Relaxed surfaces of Sr2CoPd6 (Fm-3m)

Miller indices refer to the conventional cell with roughly a = 8.7 Å. A slab's termination, or an adsorbate's site, needn't be the most stable one. Unless it was free, the lattice is the bulk crystal's, which may come from another functional.

A (111) slab (8 Co, 48 Pd and 16 Sr atoms), relaxed in r2SCAN:
72
Lattice="6.2332 0 0 0 10.7962 0 0 0 35.7575" pbc="T T F"
Co 3.117 8.598 8.279
Sr 3.117 1.766 8.716
Sr 0 7.151 8.852
Pd 3.117 6.311 9.04
Pd 1.353 4.265 9.129
Pd 4.88 4.265 9.129
Pd 1.348 10.05 9.077
Pd 4.886 10.05 9.077
Pd 0 1.745 9.224
Pd 3.117 3.767 11.151
Pd 1.477 0.788 11.346
Pd 4.757 0.788 11.346
Pd 1.65 6.098 11.304
Pd 4.583 6.098 11.304
Pd 0 9.188 11.345
Sr 3.117 8.87 11.437
Sr 0 3.509 11.722
Co 0 7.177 12.74
Co 3.117 1.944 12.768
Sr 0 0.017 14.009
Sr 3.117 5.383 13.995
Pd 1.717 8.2 14.148
Pd 4.516 8.2 14.148
Pd 3.117 10.637 14.066
Pd 1.402 2.783 14.307
Pd 4.831 2.783 14.307
Pd 0 5.241 14.263
Pd 3.117 7.395 16.388
Pd 1.742 9.824 16.381
Pd 4.491 9.824 16.381
Pd 1.404 4.427 16.515
Pd 4.83 4.427 16.515
Sr 3.117 1.783 16.611
Pd 0 1.978 16.552
Sr 0 7.231 16.642
Co 3.117 5.491 17.906
Co 0 10.688 17.851
Sr 0 3.631 19.145
Sr 3.117 8.981 19.112
Pd 1.698 0.993 19.237
Pd 4.535 0.993 19.237
Pd 3.117 3.421 19.218
Pd 1.377 6.382 19.366
Pd 4.857 6.382 19.366
Pd 0 8.8 19.375
Pd 3.117 0.2 21.469
Pd 1.699 2.633 21.463
Pd 4.534 2.633 21.463
Pd 1.396 7.984 21.608
Pd 4.837 7.984 21.608
Sr 3.117 5.39 21.736
Pd 0 5.543 21.683
Sr 0 0.016 21.769
Co 0 3.464 23.035
Co 3.117 9.055 22.967
Sr 3.117 1.874 24.039
Sr 0 7.311 24.314
Pd 1.677 4.622 24.397
Pd 4.557 4.622 24.397
Pd 3.117 7.056 24.401
Pd 1.478 10.062 24.464
Pd 4.755 10.062 24.464
Pd 0 1.59 24.603
Pd 3.117 3.643 26.538
Pd 1.766 1.12 26.631
Pd 4.467 1.12 26.631
Pd 1.774 6.148 26.666
Pd 4.46 6.148 26.666
Pd 0 9.874 26.716
Sr 3.117 9.041 26.933
Sr 0 3.627 27.001
Co 0 7.587 27.476

A (111) slab (8 Co, 48 Pd and 16 Sr atoms), relaxed in r2SCAN:
72
Lattice="6.2332 0 0 0 10.7962 0 0 0 33.4864" pbc="T T F"
Sr 0 0.019 7.715
Sr 3.117 5.417 7.715
Pd 3.117 0.245 7.888
Pd 1.766 2.6 7.867
Pd 4.467 2.6 7.867
Pd 0 5.643 7.888
Pd 1.35 7.998 7.867
Pd 4.883 7.998 7.867
Co 0 3.592 9.156
Co 3.117 8.99 9.156
Pd 0 1.586 10.521
Sr 3.117 1.81 10.48
Pd 1.745 4.617 10.506
Pd 4.488 4.617 10.506
Pd 3.117 6.984 10.521
Sr 0 7.208 10.48
Pd 1.371 10.015 10.506
Pd 4.862 10.015 10.506
Pd 1.383 0.8 12.815
Pd 4.851 0.8 12.815
Pd 3.117 3.813 12.804
Pd 1.734 6.198 12.815
Pd 4.499 6.198 12.815
Pd 0 9.211 12.804
Sr 0 3.604 12.918
Sr 3.117 9.002 12.918
Co 3.117 1.814 14.2
Co 0 7.212 14.2
Sr 3.117 5.393 15.49
Sr 0 10.791 15.49
Pd 1.384 2.794 15.608
Pd 4.849 2.794 15.608
Pd 0 5.21 15.604
Pd 1.733 8.192 15.608
Pd 4.5 8.192 15.608
Pd 3.117 10.608 15.604
Pd 0 1.987 17.883
Pd 1.384 4.403 17.878
Pd 4.849 4.403 17.878
Pd 3.117 7.386 17.883
Pd 1.733 9.802 17.878
Pd 4.5 9.802 17.878
Sr 3.117 1.804 17.996
Sr 0 7.202 17.996
Co 3.117 5.383 19.286
Co 0 10.781 19.286
Sr 0 3.594 20.569
Sr 3.117 8.992 20.569
Pd 1.734 0.999 20.671
Pd 4.499 0.999 20.671
Pd 3.117 3.384 20.683
Pd 1.383 6.397 20.671
Pd 4.851 6.397 20.671
Pd 0 8.782 20.683
Pd 3.117 0.213 22.965
Pd 1.745 2.58 22.98
Pd 4.488 2.58 22.98
Sr 3.117 5.388 23.006
Pd 0 5.611 22.965
Pd 1.371 7.978 22.98
Pd 4.862 7.978 22.98
Sr 0 10.786 23.006
Co 0 3.605 24.33
Co 3.117 9.003 24.33
Pd 0 1.554 25.599
Pd 1.766 4.598 25.619
Pd 4.467 4.598 25.619
Pd 3.117 6.952 25.599
Pd 1.35 9.996 25.619
Pd 4.883 9.996 25.619
Sr 3.117 1.78 25.772
Sr 0 7.178 25.772

A (331) slab (8 Co, 48 Pd and 16 Sr atoms), relaxed in r2SCAN with the first 38 atoms held:
72
Lattice="6.2332 0 0 3.1166 13.5849 0 0 0 32.9158" pbc="T T F"
Pd 3.117 7.381 11.962
Pd 3.117 11.209 12.864
Sr 6.233 11.44 12.919
Pd 1.391 4.609 13.082
Pd 4.842 4.609 13.082
Co 0 0 13.424
Pd 4.507 8.976 13.767
Pd 7.959 8.976 13.767
Sr 3.117 2.145 13.93
Pd 6.233 2.376 13.984
Pd 6.233 6.204 14.887
Sr 3.117 6.435 14.941
Pd 4.842 13.189 15.104
Pd 7.624 13.189 15.104
Co 6.233 8.58 15.447
Pd 1.391 3.971 15.789
Pd 4.842 3.971 15.789
Sr 3.117 10.725 15.952
Pd 6.233 10.956 16.007
Pd 3.117 1.199 16.909
Sr 6.233 1.43 16.963
Pd 4.507 8.184 17.127
Pd 7.959 8.184 17.127
Co 3.117 3.575 17.469
Pd 4.842 12.551 17.812
Pd 7.624 12.551 17.812
Sr 6.233 5.72 17.975
Pd 3.117 5.951 18.029
Pd 3.117 9.779 18.931
Sr 6.233 10.01 18.986
Pd 1.391 3.179 19.149
Pd 4.842 3.179 19.149
Co 3.117 12.155 19.491
Pd 4.507 7.546 19.834
Pd 7.959 7.546 19.834
Sr 3.117 0.715 19.997
Pd 6.233 0.946 20.051
Pd 6.233 4.774 20.954
Pd 4.52 10.168 8.236
Pd 7.944 10.17 8.238
Sr 3.115 7.596 8.675
Pd 6.232 8.192 9.259
Pd 6.234 13.267 9.709
Co 6.231 10.846 9.81
Sr 3.117 12.311 9.935
Pd 1.325 5.758 10.007
Pd 4.908 5.758 10.007
Pd 3.116 2.517 10.775
Sr 6.233 2.963 10.802
Pd 4.464 9.597 10.998
Pd 8.001 9.597 10.997
Co 3.117 4.878 11.377
Pd 1.708 0.476 11.802
Pd 4.525 0.477 11.803
Sr 6.233 7.261 12.129
Sr 3.117 4.894 20.787
Pd 4.825 11.679 21.113
Pd 7.642 11.679 21.114
Co 6.233 7.277 21.539
Pd 1.349 2.558 21.919
Pd 4.885 2.558 21.918
Sr 3.117 9.192 22.114
Pd 6.233 9.638 22.141
Pd 1.791 6.397 22.908
Pd 4.442 6.397 22.908
Sr 3.116 13.429 22.981
Co 3.118 1.309 23.106
Pd 6.233 12.473 23.207
Pd 3.118 3.962 23.657
Sr 6.234 4.559 24.24
Pd 1.406 1.986 24.678
Pd 4.829 1.986 24.679

A (311) slab (4 Co, 24 Pd and 8 Sr atoms), relaxed in r2SCAN with the first 18 atoms held:
36
Lattice="6.2332 0 0 -3.1166 10.3366 0 0 0 24.8453" pbc="T T F"
Pd 1.391 4.38 10.358
Pd 4.842 4.38 10.358
Sr 0 9.397 10.429
Pd 3.117 9.498 10.644
Co 3.117 2.819 11.094
Pd 0 6.477 11.544
Pd 1.391 1.258 11.83
Pd 4.842 1.258 11.83
Sr 3.117 6.578 11.758
Pd -1.726 9.079 13.016
Pd 1.726 9.079 13.016
Sr 0 3.759 13.087
Pd 3.117 3.86 13.301
Co 0 7.518 13.752
Pd 0 0.839 14.202
Sr 3.117 0.94 14.416
Pd -1.726 5.956 14.487
Pd 1.726 5.956 14.487
Sr 3.117 4.759 7.844
Pd -1.344 10.005 7.842
Pd 1.344 10.005 7.842
Pd 0 4.924 8.117
Co 3.117 8.474 8.389
Pd 3.117 1.818 8.881
Sr 0 1.863 9.02
Pd -1.403 6.957 9.17
Pd 1.403 6.957 9.17
Pd 1.714 3.38 15.675
Pd 4.52 3.38 15.675
Sr 3.117 8.474 15.825
Pd 0 8.518 15.965
Co 0 1.863 16.456
Pd 3.117 5.413 16.728
Pd 1.772 0.331 17.004
Pd 4.461 0.331 17.004
Sr 0 5.577 17.001
